Relaxed structures: Cmc21 SrBi2Ta2O9(100) on P21/m HfSe3(001)

2 cells of SrBi2Ta2O9(100) on 3 of HfSe3(001), with [001] along [100]; the film is strained by +0.9% and −2.6% in the plane and +0.8% along its normal. The learned potential PET-MAD placed the film on the substrate, for up to three pairs of terminations. DFT then relaxed up to 6 Å on each side of the interface, with the rest of the substrate held and the rest of the film rigid, and the same atoms of each slab alone.

The interface (16 Bi, 18 Hf, 72 O, 54 Se, 8 Sr and 16 Ta atoms), relaxed in r2SCAN+rVV10:
184
Lattice="0 5.3766 0 -11.1691 0 0 0 0 67.2" pbc="T T F"
Se -10.245 2.143 7.29
Se -6.521 2.143 7.29
Se -2.799 2.143 7.29
Se -10.237 5.163 7.269
Se -6.514 5.163 7.269
Se -2.791 5.163 7.269
Hf -8.38 0.96 8.891
Hf -4.656 0.96 8.891
Hf -0.933 0.96 8.891
Se -8.377 3.65 9.88
Se -4.654 3.65 9.88
Se -0.93 3.65 9.88
Se -10.239 0.956 10.861
Se -6.516 0.956 10.861
Se -2.793 0.956 10.861
Hf -10.238 3.645 11.848
Hf -6.515 3.645 11.848
Hf -2.792 3.645 11.848
Se -8.377 2.452 13.445
Se -4.654 2.452 13.445
Se -0.931 2.452 13.445
Se -8.377 4.816 13.477
Se -4.654 4.816 13.477
Se -0.931 4.816 13.477
Se -10.238 1.014 16.688
Se -6.515 1.014 16.688
Se -2.792 1.014 16.688
Se -10.238 3.378 16.72
Se -6.515 3.378 16.72
Se -2.792 3.378 16.72
Hf -8.377 2.184 18.318
Hf -4.654 2.184 18.318
Hf -0.931 2.184 18.318
Se -8.377 4.875 19.296
Se -4.654 4.875 19.296
Se -0.931 4.875 19.296
Se -10.238 2.185 20.284
Se -6.515 2.185 20.284
Se -2.792 2.185 20.284
Hf -10.238 4.876 21.263
Hf -6.515 4.876 21.263
Hf -2.792 4.876 21.263
Se -8.377 0.67 22.893
Se -4.654 0.67 22.893
Se -0.931 0.67 22.893
Se -8.377 3.683 22.86
Se -4.654 3.683 22.86
Se -0.931 3.683 22.86
Se -10.238 2.244 26.103
Se -6.515 2.244 26.103
Se -2.792 2.244 26.103
Se -10.238 4.609 26.135
Se -6.515 4.609 26.135
Se -2.792 4.609 26.135
Hf -8.377 3.415 27.733
Hf -4.654 3.415 27.733
Hf -0.931 3.415 27.733
Se -8.358 0.713 28.709
Se -4.653 0.729 28.718
Se -0.951 0.741 28.709
Se -10.238 3.414 29.685
Se -6.511 3.412 29.706
Se -2.796 3.414 29.707
Hf -10.238 0.726 30.639
Hf -6.492 0.719 30.697
Hf -2.813 0.73 30.7
Se -8.386 1.941 32.185
Se -0.925 4.896 32.206
Se -4.662 1.889 32.338
Se -0.893 1.878 32.346
Se -4.651 4.91 32.31
Se -8.417 4.959 32.362
O -7.287 3.169 34.847
O -2.238 0.495 34.855
O -2.881 3.235 34.928
O -6.529 0.533 34.98
Bi -8.14 4.85 35.637
Bi -1.341 2.135 35.672
Bi -3.251 4.79 36.242
Bi -6.246 2.136 36.261
O -1.272 4.489 37.247
O -8.226 1.8 37.252
O -2.795 1.814 37.291
O -6.744 4.486 37.301
O -10.303 0.454 38.967
O -4.726 0.466 39.018
Ta -8.909 1.853 39.021
O -10.383 3.14 38.968
O -4.796 3.153 39.023
Ta -0.602 4.54 39.021
Ta -3.32 1.861 39.105
Ta -6.198 4.55 39.107
O -1.933 0.514 39.54
O -7.524 0.525 39.556
O -7.586 3.2 39.55
O -1.994 3.214 39.551
O -9.195 1.807 41.161
O -3.61 1.807 41.161
Sr -6.13 1.888 41.16
Sr -0.546 1.888 41.16
O -5.913 4.5 41.16
O -0.329 4.5 41.16
Sr -8.963 4.58 41.16
Sr -3.378 4.58 41.16
O -7.464 0.56 42.874
O -1.879 0.56 42.874
O -7.644 3.255 42.879
O -2.06 3.255 42.879
O -10.208 0.34 43.275
O -4.624 0.34 43.275
Ta -8.928 1.855 43.28
Ta -3.343 1.855 43.28
O -10.482 3.028 43.284
O -4.898 3.028 43.284
Ta -6.161 4.541 43.279
Ta -0.577 4.541 43.279
O -8.592 1.777 45.13
O -3.007 1.777 45.13
O -6.506 4.496 45.132
O -0.921 4.496 45.132
Bi -8.73 4.854 46.123
Bi -3.145 4.854 46.123
Bi -6.257 2.146 46.158
Bi -0.672 2.146 46.158
O -10.261 0.686 47.361
O -7.47 0.686 47.436
O -4.677 0.686 47.361
O -1.885 0.686 47.436
O -10.374 3.363 47.368
O -7.578 3.364 47.431
O -4.789 3.363 47.368
O -1.994 3.364 47.431
Bi -9.049 2.151 48.641
Bi -3.465 2.151 48.641
Bi -5.94 4.848 48.67
Bi -0.355 4.848 48.67
O -5.801 1.784 49.665
O -0.217 1.784 49.665
O -9.297 4.487 49.664
O -3.712 4.487 49.664
O -7.414 0.338 51.521
O -1.83 0.338 51.521
Ta -6.136 1.856 51.513
Ta -0.552 1.856 51.513
O -7.692 3.026 51.515
O -2.107 3.026 51.515
Ta -8.953 4.541 51.519
Ta -3.368 4.541 51.519
O -10.255 0.563 51.918
O -4.67 0.563 51.918
O -10.439 3.257 51.917
O -4.854 3.257 51.917
O -6.402 1.807 53.636
O -0.818 1.807 53.636
Sr -8.923 1.888 53.635
Sr -3.338 1.888 53.635
O -8.706 4.5 53.635
O -3.121 4.5 53.635
Sr -6.171 4.58 53.635
Sr -0.586 4.58 53.635
O -10.294 0.529 55.243
O -4.71 0.529 55.243
O -10.394 3.218 55.242
O -4.809 3.218 55.242
Ta -6.118 1.851 55.725
Ta -0.534 1.851 55.725
Ta -8.981 4.539 55.73
Ta -3.396 4.539 55.73
O -7.479 0.412 55.796
O -1.894 0.412 55.796
O -7.626 3.099 55.8
O -2.042 3.099 55.8
O -11.095 1.825 57.517
O -5.511 1.825 57.517
O -9.591 4.514 57.519
O -4.006 4.514 57.519
Bi -9.374 2.163 58.844
Bi -3.79 2.163 58.844
Bi -5.731 4.852 58.843
Bi -0.147 4.852 58.843
O -9.973 0.54 59.939
O -4.388 0.54 59.939
O -10.725 3.225 59.936
O -5.14 3.225 59.936

The strained slab of Cmc21 SrBi2Ta2O9(100) alone (16 Bi, 72 O, 8 Sr and 16 Ta atoms), relaxed in r2SCAN+rVV10:
112
Lattice="0 5.3766 0 -11.1691 0 0 0 0 38.4" pbc="T T F"
O -7.177 0.532 6.67
O -1.595 0.532 6.67
O -7.932 3.221 6.67
O -2.35 3.22 6.671
Bi -6.572 2.167 7.744
Bi -0.989 2.166 7.743
Bi -8.534 4.854 7.747
Bi -2.951 4.854 7.749
O -8.292 1.807 9.082
O -2.708 1.807 9.082
O -6.811 4.495 9.082
O -1.227 4.495 9.082
O -10.288 0.436 10.792
O -4.703 0.436 10.792
O -10.399 3.125 10.793
O -4.815 3.125 10.793
Ta -8.91 1.855 10.87
Ta -3.325 1.855 10.87
Ta -6.191 4.543 10.869
Ta -0.606 4.543 10.869
O -7.511 0.524 11.356
O -1.926 0.524 11.356
O -7.591 3.211 11.358
O -2.006 3.211 11.358
O -9.195 1.807 12.962
O -3.61 1.807 12.962
Sr -6.13 1.888 12.961
Sr -0.546 1.888 12.961
O -5.913 4.5 12.961
O -0.329 4.5 12.961
Sr -8.963 4.58 12.961
Sr -3.378 4.58 12.961
O -7.464 0.56 14.675
O -1.879 0.56 14.675
O -7.644 3.255 14.68
O -2.06 3.255 14.68
O -10.208 0.34 15.076
O -4.623 0.34 15.076
Ta -8.928 1.855 15.081
Ta -3.343 1.855 15.081
O -10.482 3.028 15.085
O -4.898 3.028 15.085
Ta -6.161 4.541 15.08
Ta -0.577 4.541 15.08
O -8.592 1.777 16.931
O -3.007 1.777 16.931
O -6.506 4.496 16.933
O -0.921 4.496 16.933
Bi -8.73 4.854 17.924
Bi -3.145 4.854 17.924
Bi -6.256 2.146 17.959
Bi -0.672 2.146 17.959
O -10.261 0.686 19.162
O -7.469 0.686 19.237
O -4.677 0.686 19.162
O -1.885 0.686 19.237
O -10.374 3.363 19.169
O -7.578 3.364 19.232
O -4.789 3.363 19.169
O -1.993 3.364 19.232
Bi -9.049 2.151 20.442
Bi -3.464 2.151 20.442
Bi -5.94 4.848 20.471
Bi -0.355 4.848 20.471
O -5.801 1.784 21.466
O -0.216 1.784 21.466
O -9.297 4.487 21.465
O -3.712 4.487 21.465
O -7.414 0.338 23.322
O -1.83 0.338 23.322
Ta -6.136 1.856 23.314
Ta -0.552 1.856 23.314
O -7.692 3.026 23.316
O -2.107 3.026 23.316
Ta -8.953 4.541 23.32
Ta -3.368 4.541 23.32
O -10.255 0.563 23.719
O -4.67 0.563 23.719
O -10.439 3.257 23.718
O -4.854 3.257 23.718
O -6.402 1.807 25.437
O -0.818 1.807 25.437
Sr -8.923 1.888 25.436
Sr -3.338 1.888 25.436
O -8.706 4.5 25.436
O -3.121 4.5 25.436
Sr -6.17 4.58 25.436
Sr -0.586 4.58 25.436
O -10.294 0.529 27.044
O -4.71 0.529 27.044
O -10.394 3.218 27.043
O -4.809 3.218 27.043
Ta -6.118 1.851 27.527
Ta -0.534 1.851 27.527
Ta -8.981 4.539 27.531
Ta -3.396 4.539 27.531
O -7.479 0.412 27.597
O -1.894 0.412 27.597
O -7.626 3.099 27.601
O -2.042 3.099 27.601
O -11.095 1.825 29.319
O -5.511 1.825 29.319
O -9.591 4.514 29.32
O -4.006 4.514 29.32
Bi -9.374 2.163 30.645
Bi -3.79 2.163 30.645
Bi -5.731 4.852 30.644
Bi -0.147 4.852 30.644
O -9.972 0.54 31.74
O -4.388 0.54 31.74
O -10.725 3.225 31.737
O -5.14 3.225 31.737
